Relaxed surfaces of La4Cu2Si2Ga2FBr (R3m)

Miller indices refer to the conventional cell with roughly a = 4.2 Å, c = 52.9 Å. A slab's termination, or an adsorbate's site, needn't be the most stable one. Unless it was free, the lattice is the bulk crystal's, which may come from another functional.

A (12-35) slab (8 Br, 16 Cu, 8 F, 16 Ga, 32 La and 16 Si atoms), relaxed in r2SCAN+rVV10 with the first 36 atoms held:
96
Lattice="11.123 0 0 -0.7945 18.0853 0 0 0 26.7037" pbc="T T F"
La 10.328 3.581 11.508
Ga 3.178 15.024 11.583
Cu 1.589 1.394 11.69
La 5.561 12.931 11.778
Br 10.328 6.768 11.915
Si 7.945 10.684 11.953
F 1.589 4.275 12.059
Si 3.972 1.496 12.166
Cu 10.328 10.733 12.422
La 5.561 17.412 12.351
Ga 7.945 15.283 12.541
La 1.589 8.718 12.627
La 6.356 3.406 12.873
Ga 10.328 14.85 12.948
Cu 8.739 1.22 13.055
La 1.589 12.757 13.143
Br 6.356 6.593 13.28
Si 3.972 10.51 13.318
F 8.739 4.1 13.424
Si 0 1.321 13.531
La 1.589 17.238 13.716
Cu 6.356 10.559 13.787
Ga 3.972 15.109 13.906
La 8.739 8.544 13.992
La 2.383 3.232 14.238
Ga 6.356 14.675 14.313
Cu 4.767 1.045 14.42
La 8.739 12.582 14.508
Br 2.383 6.419 14.645
Si 0 10.335 14.683
F 4.767 3.926 14.789
Si 7.15 1.147 14.896
La 8.739 17.063 15.081
Cu 2.383 10.384 15.152
Ga 0 14.934 15.271
La 4.767 8.369 15.357
Br -0.125 8.076 7.489
Si 5.003 1.963 8.197
La 6.375 17.987 8.248
La 2.202 9.718 8.459
Ga 0.26 14.959 8.536
Ga 9.012 15.815 8.541
La 3.087 13.691 8.803
La 7.073 3.972 9.062
Br 7.095 7.192 9.1
Cu 0.638 12.507 9.102
Si 4.67 11.052 9.247
Cu 9.644 1.605 9.273
La 2.249 17.862 9.301
Si 0.797 1.852 9.501
F 9.128 4.696 9.819
Ga 4.715 16.007 9.765
La 9.503 9.03 9.908
Cu 6.894 11.062 9.885
Ga 7.098 15.314 10.125
La 3.171 3.631 10.169
Br 2.989 7.098 10.169
Cu 5.541 1.422 10.406
La 9.372 13.136 10.493
Si 0.724 10.828 10.683
Si 7.872 1.601 10.825
F 5.542 4.534 10.778
Ga 0.782 15.33 11.023
La 9.589 17.567 11.049
Cu 3.118 10.979 11.084
La 5.455 8.844 11.156
La 9.595 3.167 15.633
Cu 0.814 0.776 15.733
La 4.709 12.412 15.753
Ga 2.4 14.578 15.807
Si 7.205 10.238 16.004
Si 3.214 0.918 16.166
Br 9.591 6.411 16.204
F 0.928 3.826 16.273
Cu 9.539 10.391 16.45
La 4.956 16.807 16.373
Ga 7.194 14.565 16.694
Cu 8.229 0.789 16.946
La 5.571 3.054 16.859
F 7.732 3.877 16.905
La 0.81 8.429 16.899
Ga 9.612 14.044 17.124
Si 3.218 10.034 17.341
Br 5.563 6.208 17.446
Si 10.414 0.898 17.616
Cu 5.496 10.312 17.618
La 0.983 12.235 17.578
La 0.227 16.444 17.943
Cu 2.745 17.521 17.915
La 1.742 2.481 18.088
La 7.887 8.242 18.084
Ga 5.274 14.044 18.299
Ga 2.952 15.013 18.294
F 3.871 3.451 18.443
La 7.93 12.084 18.605
Si 10.105 9.988 18.701

A (21-34) slab (8 Br, 16 Cu, 8 F, 16 Ga, 32 La and 16 Si atoms), relaxed in r2SCAN+rVV10 with the first 37 atoms held:
96
Lattice="11.123 0 0 -1.589 18.0329 0 0 0 27.5088" pbc="T T F"
La 9.534 13.564 11.718
Br 7.15 7.452 11.882
Ga 0.794 16.028 11.927
Si 4.767 2.235 11.954
La 9.534 9.514 12.132
La 7.15 4.256 12.209
Si 0.794 11.416 12.399
Ga 3.178 15.698 12.422
La 7.15 0.165 12.627
F 9.534 5.057 12.588
Cu 3.178 11.57 12.844
Cu 9.534 2.168 12.883
La 5.561 13.704 13.087
Si 0.794 2.375 13.323
Br 3.178 7.592 13.251
Ga 7.945 16.168 13.296
La 5.561 9.654 13.501
La 3.178 4.396 13.578
Si 7.945 11.556 13.768
Ga -0.794 15.838 13.791
La 3.178 0.305 13.996
F 5.561 5.197 13.957
Cu -0.794 11.71 14.213
Cu 5.561 2.308 14.252
La 1.589 13.844 14.456
Br 10.328 7.732 14.62
Si 7.945 2.515 14.692
Ga 3.972 16.308 14.665
La 10.328 4.536 14.947
La 1.589 9.794 14.87
Si 3.972 11.696 15.137
Ga 6.356 15.978 15.16
F 1.589 5.337 15.326
La 10.328 0.445 15.365
Cu 1.589 2.448 15.621
Cu 6.356 11.85 15.582
La 8.739 13.984 15.825
Ga 4.418 15.452 7.936
Ga 2.066 15.342 8.134
La 6.421 17.77 8.592
Br 3.907 7.351 8.954
La 6.479 13.342 9.042
Ga 8.761 15.77 9.049
Cu 10.562 1.866 9.129
Si 1.715 2.161 9.293
La 6.348 9.263 9.524
Ga 0.001 15.255 9.58
La 3.966 4.096 9.709
Si 8.591 11.056 9.688
La 2.287 18.019 9.81
Cu 6.418 1.789 10.306
F 6.006 5.034 10.285
Cu -0.282 11.424 10.274
Br 0.035 7.321 10.524
La 2.459 13.392 10.47
Ga 4.692 15.865 10.461
Si 8.742 2.043 10.556
La 2.374 9.349 10.818
La 0.059 4.162 10.964
Si 4.752 11.25 11.005
Ga 7.172 15.636 10.995
La 0.055 0.004 11.245
F 2.462 5.059 11.313
Cu 7.107 11.414 11.533
Cu 2.4 2.048 11.579
Br 6.421 7.964 16.028
Si 3.921 2.426 16.064
Ga 0.018 16.372 16.069
La 6.377 4.799 16.23
La 8.775 9.934 16.32
F 4.206 5.752 16.503
Si 0.065 11.916 16.479
F 8.791 5.563 16.629
Ga 2.456 16.214 16.688
La 6.413 0.569 16.857
Cu 2.413 12.086 16.893
Cu 8.766 2.567 16.973
La 4.798 14.203 17.243
Si 0.031 2.795 17.353
Ga 7.26 16.49 17.43
Br 2.251 8.186 17.529
La 2.334 4.824 17.558
La 4.739 10.117 17.611
Si 7.152 11.923 17.863
La 2.285 0.688 18.022
Cu 4.945 2.809 18.099
Cu 9.457 12.296 18.082
Ga 9.592 16.255 18.101
La 0.888 14.313 18.516
Si 7.116 3.146 18.65
La 9.641 4.858 18.768
Br 9.628 8.123 18.787
La 0.705 10.429 18.961
F 0.776 5.573 19.147
Si 3.032 12.142 19.209
Cu 5.362 12.242 19.338

A (12-32) slab (8 Br, 16 Cu, 8 F, 16 Ga, 32 La and 16 Si atoms), relaxed in r2SCAN+rVV10 with the first 38 atoms held:
96
Lattice="11.123 0 0 -4.767 17.9627 0 0 0 27.0986" pbc="T T F"
Cu 1.589 1.755 11.477
Cu -0.794 11.123 11.496
F 1.589 4.655 11.625
Ga -0.794 15.268 11.708
Si 3.972 1.893 11.943
La 1.589 9.129 11.854
La 1.589 13.195 12.062
La 1.589 17.707 12.292
Si 3.972 10.968 12.407
La 6.356 3.851 12.502
Ga 3.972 15.598 12.644
Br 6.356 7.06 12.666
Cu 8.739 1.685 12.851
Cu 6.356 11.053 12.871
F 8.739 4.585 12.999
Ga 6.356 15.197 13.083
La -2.383 9.059 13.228
Si 0 1.822 13.317
La -2.383 13.125 13.436
La -2.383 17.637 13.667
Si 0 10.898 13.781
La 2.383 3.781 13.877
Br 2.383 6.99 14.041
Ga 0 15.528 14.018
Cu 4.767 1.615 14.225
Cu 2.383 10.982 14.245
F 4.767 4.515 14.374
Ga 2.383 15.127 14.457
La 4.767 8.989 14.602
Si 7.15 1.752 14.692
La 4.767 13.055 14.81
La 4.767 17.566 15.041
Si 7.15 10.828 15.156
La 9.534 3.711 15.251
Br -1.589 6.919 15.415
Ga -3.972 15.458 15.392
Cu 0.794 1.544 15.6
Cu -1.589 10.912 15.619
Si 5.02 2.06 7.953
La 7.186 0.014 8.173
Br 7.123 7.543 8.374
La 7.097 4.115 8.648
Ga 5.036 15.793 8.627
Ga -3.733 14.92 8.707
Cu 9.648 1.861 9.066
La -1.703 9.601 9.056
La -0.935 13.66 9.089
La -1.726 17.934 9.23
Si 0.792 2.107 9.269
Cu 7.716 12.456 9.313
F 9.104 4.976 9.394
Si 0.721 11.074 9.651
La 3.206 3.894 9.806
Ga 0.733 16.078 9.805
Br 3.241 7.143 10.002
Cu 5.551 1.697 10.199
Ga 3.124 15.451 10.24
F 5.623 4.808 10.325
Cu 2.945 11.2 10.287
La 5.534 9.183 10.497
Si 7.886 1.91 10.605
La 5.415 13.295 10.786
La 5.613 17.781 10.969
La -0.751 4.04 11.145
Br -0.845 7.341 11.082
Si 7.901 11.005 11.101
Ga -3.19 15.585 11.137
F 0.868 4.518 15.731
Ga -1.577 15.124 15.946
Si 3.175 1.657 16.007
La 0.788 8.86 16.063
La 0.731 12.972 16.069
La 0.98 17.403 16.331
F 7.64 4.649 16.408
La 5.547 3.72 16.524
Si 3.215 10.826 16.481
Cu 8.241 1.532 16.803
Ga 3.228 15.205 16.833
Cu 5.554 11.009 16.904
Br 5.47 7.032 16.99
Ga 5.645 14.734 17.312
Si 10.438 1.744 17.479
La 7.932 9.053 17.495
Cu 3.598 0.306 17.845
La 1.702 3.583 17.76
Si -0.78 10.695 17.833
La -2.999 12.933 17.882
La -3.706 17.218 17.915
Cu 1.5 11.017 18.091
F 3.961 4.19 18.176
Br 1.644 6.747 18.262
Ga -1.005 15.777 18.378
Ga 1.307 14.793 18.471
La 3.884 9.016 18.731
La 3.961 12.88 18.927
Si 6.123 10.776 19.172

A (01-18) slab (4 Br, 8 Cu, 4 F, 8 Ga, 16 La and 8 Si atoms), relaxed in r2SCAN+rVV10 with the first 20 atoms held:
48
Lattice="4.2041 0 0 0 20.3981 0 0 0 28.8064" pbc="T T F"
Si 2.102 19.403 12.212
Ga 2.102 14.541 12.34
La 0 16.954 12.267
F 0 1.995 12.45
Br 2.102 4.732 12.551
Ga 0 13.63 13.227
Si 0 8.73 13.335
La 2.102 11.249 13.318
La 0 0.173 14.224
Cu 2.102 18.106 14.27
Cu 2.102 8.248 14.454
La 0 5.935 14.582
Si 0 17.67 15.414
Ga 0 12.808 15.542
La 2.102 15.221 15.468
F 2.102 0.262 15.652
Br 0 2.999 15.753
Ga 2.102 11.897 16.429
Si 2.102 6.997 16.537
La 0 9.516 16.52
Cu 2.102 1.27 8.158
La 0 3.556 8.255
La 2.102 18.699 8.976
Si 0 0.754 9.087
Ga 0 16.482 9.149
Br 0 6.484 9.332
F 2.102 3.82 9.406
La 0 13.012 10.032
Ga 2.102 15.565 10.059
Si 2.102 10.835 10.349
Cu 0 19.731 11.031
La 2.102 1.852 11.177
La 2.102 7.881 11.231
Cu 0 10.136 11.259
Cu 0 16.353 17.496
La 2.102 18.877 17.466
Cu 0 6.602 17.641
La 2.102 4.18 17.797
F 0 19.555 18.278
Si 2.102 15.699 18.413
Ga 2.102 10.928 18.724
La 0 13.503 18.741
Br 2.102 1.415 19.339
Ga 0 10.019 19.635
Si 0 5.396 19.66
La 2.102 7.783 19.81
Cu 2.102 4.819 20.69
La 0 2.916 21.165
